Relaxed point defects in CaAs (P-62m)

Each is one defect in a periodic cell, named by the atoms that it adds and removes. Nearby atoms may have rearranged, and its site needn't be the most stable one. Unless it was free, the lattice is the bulk crystal's, which may come from another functional.

One Ca vacancy (As36Ca35), relaxed in r2SCAN+rVV10:
71
Lattice="0 0 11.7686 11.7462 6.7817 0 -11.7462 6.7817 0" pbc="T T T"
Ca -1.191 2.108 0.003
Ca -5.15 4.648 0.003
Ca 2.689 4.646 0.003
Ca -1.452 6.782 0.003
Ca 6.38 6.782 0.003
Ca -5.15 8.915 0.003
Ca 2.689 8.917 0.003
Ca -1.191 11.455 0.003
As 3.931 2.276 1.235
As 3.931 11.288 1.235
As -3.902 2.257 1.26
As 0.002 4.526 1.265
As 0.002 9.038 1.265
As -3.902 11.306 1.26
As -0.002 0 1.712
As -3.913 6.782 1.705
As 3.923 6.782 1.714
Ca 1.403 2.335 2.871
Ca -2.533 4.396 2.943
Ca 5.293 4.388 2.935
Ca -6.718 6.782 2.867
Ca 1.168 6.782 2.948
Ca 8.979 6.782 2.942
Ca -2.533 9.167 2.943
Ca 5.293 9.176 2.935
Ca 1.403 11.228 2.871
As -3.927 6.782 4.173
As 3.916 6.782 4.186
As 11.716 6.782 4.177
As -3.918 2.271 4.627
As -7.844 4.537 4.621
As 0.005 4.514 4.62
As -7.844 9.026 4.621
As 0.005 9.049 4.62
As -3.918 11.293 4.627
Ca -1.214 2.128 5.887
Ca 2.679 4.63 5.887
Ca -5.166 4.668 5.887
Ca -9.323 6.782 5.887
Ca -1.456 6.782 5.887
Ca 6.379 6.782 5.887
Ca -5.166 8.895 5.887
Ca 2.679 8.933 5.887
Ca -1.214 11.435 5.887
As -3.918 2.271 7.147
As -3.918 11.293 7.147
As -7.843 4.536 7.153
As 0.005 4.514 7.154
As -7.843 9.027 7.153
As 0.005 9.049 7.154
As -3.927 6.782 7.601
As 3.916 6.782 7.588
As 11.716 6.782 7.597
Ca -2.533 4.396 8.831
Ca 5.293 4.388 8.838
Ca 1.168 6.782 8.826
Ca 8.979 6.782 8.832
Ca -2.533 9.167 8.831
Ca 5.293 9.176 8.838
Ca 1.403 2.335 8.903
Ca -6.718 6.782 8.906
Ca 1.403 11.229 8.903
As -0.002 0 10.061
As -3.913 6.782 10.069
As 3.923 6.782 10.06
As -3.902 2.257 10.514
As 3.931 2.275 10.539
As 0.002 4.526 10.509
As 0.002 9.038 10.509
As -3.902 11.306 10.514
As 3.931 11.288 10.539

Ge in place of one As atom (As23Ca24Ge, charge -1), relaxed in r2SCAN+rVV10:
48
Lattice="-3.9154 6.7817 -5.8843 3.9154 -6.7817 -5.8843 -11.7462 -6.7817 0" pbc="T T T"
As -7.815 -4.512 -10.541
As -3.938 -2.272 -10.542
Ge -0.002 -0.001 -10.045
Ca -10.393 -4.415 -8.851
Ca 1.365 -2.365 -8.85
Ca -2.729 0.01 -8.855
Ca -6.709 -6.788 -8.832
Ca -2.517 -4.367 -8.835
Ca -6.447 -2.399 -8.83
As -3.917 -6.779 -7.617
As -7.834 0.004 -7.616
As -0.003 0.002 -7.574
As -7.836 -9.029 -7.119
As -7.827 -4.519 -7.12
As -0.008 -4.512 -7.12
As -11.743 -2.269 -7.12
As -3.916 -2.263 -7.121
As -3.917 2.252 -7.121
Ca -5.145 -8.9 -5.881
Ca -9.348 -6.775 -5.896
Ca -1.469 -6.777 -5.877
Ca -5.135 -4.668 -5.888
Ca 2.702 -4.677 -5.853
Ca -9.05 -2.123 -5.893
Ca -1.205 -2.075 -5.891
Ca -13.246 -0.011 -5.855
Ca -5.385 -0.009 -5.89
Ca -9.053 2.114 -5.89
Ca -1.204 2.082 -5.886
Ca -5.119 4.683 -5.853
As -7.837 -9.001 -4.655
As -7.827 -4.517 -4.651
As -0.03 -4.497 -4.656
As -11.72 -2.282 -4.656
As -3.921 -2.263 -4.652
As -3.915 2.227 -4.656
As -3.919 -6.78 -4.155
As -7.835 0.003 -4.158
As 0 -0.002 -4.131
Ca -6.703 -6.782 -2.94
Ca -10.376 -4.393 -2.931
Ca -2.524 -4.369 -2.944
Ca -6.447 -2.4 -2.943
Ca 1.381 -2.394 -2.94
Ca -2.756 0.005 -2.934
As -0.001 -0.002 -1.718
As -7.833 -4.52 -1.237
As -3.921 -2.259 -1.238

Ge in place of one As atom (As23Ca24Ge, charge +1, atomic moments summing to 0.9 μB), relaxed in r2SCAN+rVV10:
48
Lattice="-3.9154 6.7817 -5.8843 3.9154 -6.7817 -5.8843 -11.7462 -6.7817 0" pbc="T T T"
As -7.837 -4.522 -10.545
As -3.914 -2.256 -10.545
Ge -0.004 0.003 -10.016
Ca -6.687 -6.769 -8.828
Ca -2.544 -4.375 -8.827
Ca -10.294 -4.292 -8.811
Ca 1.43 -2.479 -8.811
Ca -6.444 -2.405 -8.829
Ca -2.885 -0.013 -8.811
As -0.002 0 -7.662
As -3.92 -6.776 -7.617
As -7.83 -0.004 -7.617
As -7.834 -9.023 -7.111
As -7.832 -4.526 -7.107
As -0.018 -4.51 -7.112
As -11.744 -2.275 -7.111
As -3.914 -2.262 -7.107
As -3.906 2.25 -7.112
Ca -5.125 -8.882 -5.889
Ca -9.315 -6.776 -5.871
Ca -1.494 -6.785 -5.889
Ca -5.133 -4.674 -5.877
Ca 2.678 -4.642 -5.922
Ca -9.037 -2.104 -5.878
Ca -1.223 -2.104 -5.871
Ca -13.187 0.002 -5.924
Ca -5.409 -0.008 -5.879
Ca -9.049 2.106 -5.887
Ca -1.214 2.102 -5.877
Ca -5.157 4.639 -5.925
As -7.838 -9.042 -4.655
As 0.001 -4.516 -4.656
As -11.751 -2.264 -4.655
As -3.912 2.262 -4.655
As -7.838 -4.525 -4.648
As -3.912 -2.256 -4.648
As -3.914 -6.786 -4.154
As -7.835 0.005 -4.153
As -0.003 0.002 -4.124
Ca -6.678 -6.774 -2.947
Ca -10.34 -4.351 -2.937
Ca -2.543 -4.385 -2.947
Ca -6.45 -2.396 -2.947
Ca 1.399 -2.426 -2.935
Ca -2.811 -0.004 -2.935
As -0.002 0.003 -1.718
As -7.828 -4.513 -1.237
As -3.928 -2.26 -1.237

Ge in place of one As atom (As23Ca24Ge, charge +2, atomic moments summing to 0.5 μB), relaxed in r2SCAN+rVV10:
48
Lattice="-3.9154 6.7817 -5.8843 3.9154 -6.7817 -5.8843 -11.7462 -6.7817 0" pbc="T T T"
As -7.832 -4.519 -10.549
As -3.922 -2.26 -10.549
Ge 0.004 -0.006 -10.012
Ca -10.291 -9.297 -8.81
Ca -6.68 -6.763 -8.829
Ca -2.549 -4.376 -8.828
Ca -10.272 -4.292 -8.811
Ca -6.443 -2.404 -8.831
Ca -2.888 -0.03 -8.812
As 0.004 -0.007 -7.675
As -3.92 -6.777 -7.62
As -7.828 -0.008 -7.619
As -7.832 -9.017 -7.104
As -7.829 -4.527 -7.103
As -0.026 -4.506 -7.105
As -11.742 -2.273 -7.105
As -3.917 -2.264 -7.103
As -3.911 2.252 -7.105
Ca -5.118 -8.873 -5.89
Ca -9.329 -6.759 -5.87
Ca -1.508 -6.787 -5.891
Ca -5.13 -4.682 -5.877
Ca 2.667 -4.634 -5.924
Ca -9.032 -2.096 -5.877
Ca -1.238 -2.083 -5.87
Ca -13.2 0.024 -5.926
Ca -5.421 -0.008 -5.879
Ca -9.045 2.098 -5.886
Ca -1.224 2.109 -5.881
Ca -5.178 4.662 -5.927
As -7.836 -9.045 -4.659
As -7.835 -4.525 -4.651
As -0.001 -4.516 -4.659
As -11.756 -2.259 -4.66
As -3.915 -2.257 -4.651
As -3.916 2.273 -4.66
As -3.913 -6.787 -4.151
As -7.834 0.003 -4.152
As 0.001 -0.002 -4.117
Ca -6.669 -6.77 -2.946
Ca -2.548 -4.389 -2.945
Ca -10.319 -4.347 -2.934
Ca 1.419 -2.457 -2.932
Ca -6.45 -2.392 -2.946
Ca -2.818 -0.017 -2.932
As 0.002 -0.002 -1.725
As -7.823 -4.511 -1.235
As -3.934 -2.263 -1.236

Ge in place of one As atom (As53Ca54Ge, atomic moments summing to 0.5 μB), relaxed in r2SCAN+rVV10:
108
Lattice="11.7462 6.7817 0 0 13.5633 0 0 0 17.6529" pbc="T T T"
Ca 2.706 4.623 -0.001
Ca 2.681 8.908 -0.002
Ca 6.589 11.44 0.001
Ca 10.248 13.564 0
Ge 0.002 4.531 1.28
As 7.842 4.526 1.267
As 7.823 9.047 1.264
As 3.901 11.3 1.267
As 3.943 15.809 1.265
As 11.743 15.813 1.263
As 0 0.011 1.706
As 3.923 6.783 1.707
As 7.799 13.58 1.711
Ca 5.299 4.395 2.944
Ca 8.995 6.788 2.946
Ca 5.289 9.171 2.944
Ca 1.375 11.179 2.946
Ca 5.071 13.56 2.944
Ca 9.206 15.942 2.947
Ca 1.413 2.386 2.953
Ca 1.18 6.796 2.962
Ca 9.186 11.208 2.955
As 3.926 6.782 4.189
As 0.003 13.564 4.185
As 7.822 13.574 4.192
As 7.837 4.525 4.62
As 0 9.045 4.623
As 7.828 9.045 4.62
As 3.912 11.302 4.622
As 11.743 11.296 4.607
As 3.923 15.826 4.627
Ca 2.68 4.649 5.887
Ca 6.385 6.783 5.891
Ca 2.685 8.918 5.89
Ca 10.512 8.92 5.882
Ca 6.595 11.433 5.888
Ca 2.464 13.567 5.891
Ca 10.297 13.563 5.881
Ca 6.603 15.705 5.89
Ca 10.517 18.215 5.887
As 11.745 11.306 7.15
As 3.917 2.263 7.161
As 7.835 4.522 7.157
As 0 9.042 7.157
As 7.829 9.044 7.156
As 3.913 11.303 7.158
As 3.917 6.783 7.585
As 11.744 6.786 7.585
As 7.832 13.564 7.586
Ca 1.369 2.385 8.824
Ca 5.293 4.402 8.828
Ca 1.165 6.776 8.826
Ca 8.995 6.783 8.827
Ca 5.291 9.163 8.831
Ca 1.372 11.183 8.828
Ca 9.209 11.18 8.826
Ca 5.08 13.561 8.83
Ca 9.207 15.943 8.828
As 3.917 6.786 10.067
As 11.744 6.784 10.067
As 7.831 13.565 10.068
As 3.914 2.263 10.496
As 0 4.522 10.485
As 7.833 4.523 10.497
As 0.001 9.043 10.498
As 7.831 9.043 10.498
As 3.912 11.303 10.498
Ca 2.68 4.654 11.761
Ca 6.381 6.786 11.765
Ca 2.682 8.918 11.767
Ca 10.513 8.923 11.762
Ca 6.597 11.43 11.765
Ca 2.463 13.57 11.765
Ca 10.301 13.564 11.764
Ca 6.597 15.704 11.764
Ca 10.517 18.215 11.766
As 3.912 2.266 13.033
As 7.833 4.524 13.033
As 0 9.042 13.034
As 7.831 9.047 13.036
As 3.91 11.304 13.033
As 11.745 11.3 13.024
As 0 0.007 13.464
As 3.917 6.782 13.464
As 7.829 13.566 13.46
Ca 1.374 2.402 14.713
Ca 5.294 4.398 14.706
Ca 1.161 6.768 14.711
Ca 8.994 6.785 14.704
Ca 5.286 9.166 14.705
Ca 1.37 11.181 14.708
Ca 9.224 11.193 14.706
Ca 5.073 13.56 14.706
Ca 9.208 15.943 14.703
As 0 0.01 15.945
As 3.917 6.779 15.947
As 7.819 13.564 15.939
As 0.011 4.542 16.408
As 7.824 9.052 16.381
As 3.906 11.3 16.384
As 3.928 15.814 16.38
As 11.741 15.817 16.385
As 7.839 18.088 16.38
Ca 6.381 6.779 17.649
Ca 10.492 8.893 17.644
Ca 2.461 13.572 17.65
Ca 10.518 18.216 17.648
Ca 6.608 15.705 17.651
